Relaxed structures: Im-3m Cr(110) on P63/mcm Mn5Ge3(10-10)

3 cells of Cr(110) on 1 of Mn5Ge3(10-10), with [1-11] along [0001]; the film is strained by −0.9% and −2.5% in the plane and +1.9% along its normal. The learned potential PET-MAD placed the film on the substrate, for up to three pairs of terminations. DFT then relaxed up to 6 Å on each side of the interface, with the rest of the substrate held and the rest of the film rigid, and the same atoms of each slab alone.

The interface (Cr36Ge12Mn20), relaxed in r2SCAN+rVV10:
68
Lattice="4.9807 0 0 0 7.1657 0 0 0 38.4" pbc="T T F"
Ge 1.245 2.168 7.338
Ge 3.736 4.997 7.338
Mn 0 0 7.719
Mn 2.49 0 7.719
Mn 3.736 2.718 8.29
Mn 1.245 4.447 8.29
Ge 3.736 0.754 9.788
Mn 1.245 1.853 9.788
Mn 3.736 5.312 9.788
Ge 1.245 6.412 9.788
Mn 3.736 2.718 11.285
Mn 1.245 4.447 11.285
Mn 0 0 11.856
Mn 2.49 0 11.856
Ge 1.245 2.168 12.238
Ge 3.736 4.997 12.238
Ge 3.74 1.411 13.547
Ge 1.24 5.756 13.548
Mn 0 3.583 13.957
Mn 2.49 3.583 13.952
Mn 1.259 0.882 14.488
Mn 3.721 6.286 14.488
Mn 3.749 1.655 15.996
Ge 1.26 2.822 16.026
Ge 3.722 4.345 16.027
Mn 1.233 5.511 15.997
Mn 1.182 0.974 17.681
Mn 3.799 6.193 17.683
Mn 0 3.583 18.111
Mn 2.491 3.583 18.164
Ge 3.636 1.359 18.412
Ge 1.345 5.807 18.412
Cr 2.49 0.001 20.297
Cr 4.98 0.001 20.283
Cr 1.639 2.385 20.276
Cr 3.341 4.782 20.276
Cr 4.155 2.434 20.482
Cr 0.824 4.733 20.482
Cr 0.837 1.188 22.432
Cr 3.315 1.188 22.433
Cr 1.665 5.979 22.433
Cr 4.143 5.98 22.432
Cr 2.49 3.584 22.465
Cr 4.98 3.584 22.472
Cr 2.49 0.001 24.537
Cr 4.98 0.001 24.535
Cr 1.662 2.387 24.541
Cr 4.152 2.385 24.544
Cr 0.828 4.782 24.544
Cr 3.318 4.781 24.541
Cr 0.829 1.195 26.64
Cr 3.32 1.195 26.64
Cr 2.49 3.584 26.64
Cr 4.98 3.584 26.64
Cr 1.66 5.972 26.64
Cr 4.15 5.972 26.64
Cr 2.49 0.001 28.766
Cr 4.98 0.001 28.766
Cr 1.66 2.389 28.766
Cr 4.15 2.389 28.766
Cr 0.829 4.778 28.766
Cr 3.32 4.778 28.766
Cr 0.829 1.195 30.891
Cr 3.32 1.195 30.891
Cr 2.49 3.584 30.891
Cr 4.98 3.584 30.891
Cr 1.66 5.972 30.891
Cr 4.15 5.972 30.891

The strained slab of Im-3m Cr(110) alone (Cr36), relaxed in r2SCAN+rVV10:
36
Lattice="4.9807 0 0 0 7.1657 0 0 0 24" pbc="T T F"
Cr 0.001 0.005 6.742
Cr 2.491 0.005 6.742
Cr 1.661 2.393 6.742
Cr 4.151 2.393 6.742
Cr 0.831 4.782 6.742
Cr 3.321 4.782 6.742
Cr 0.831 1.199 8.851
Cr 3.321 1.199 8.851
Cr 0.001 3.588 8.851
Cr 2.491 3.588 8.851
Cr 1.661 5.976 8.851
Cr 4.151 5.976 8.851
Cr 0.001 0.005 10.955
Cr 2.491 0.005 10.955
Cr 1.661 2.394 10.955
Cr 4.151 2.394 10.955
Cr 0.831 4.782 10.955
Cr 3.321 4.782 10.955
Cr 0.831 1.199 13.063
Cr 3.321 1.199 13.063
Cr 0.001 3.588 13.063
Cr 2.491 3.588 13.063
Cr 1.661 5.976 13.063
Cr 4.151 5.976 13.063
Cr 0.001 0.005 15.188
Cr 2.491 0.005 15.188
Cr 1.661 2.394 15.188
Cr 4.151 2.394 15.188
Cr 0.831 4.782 15.188
Cr 3.321 4.782 15.188
Cr 0.831 1.199 17.314
Cr 3.321 1.199 17.314
Cr 0.001 3.588 17.314
Cr 2.491 3.588 17.314
Cr 1.661 5.976 17.314
Cr 4.151 5.976 17.314
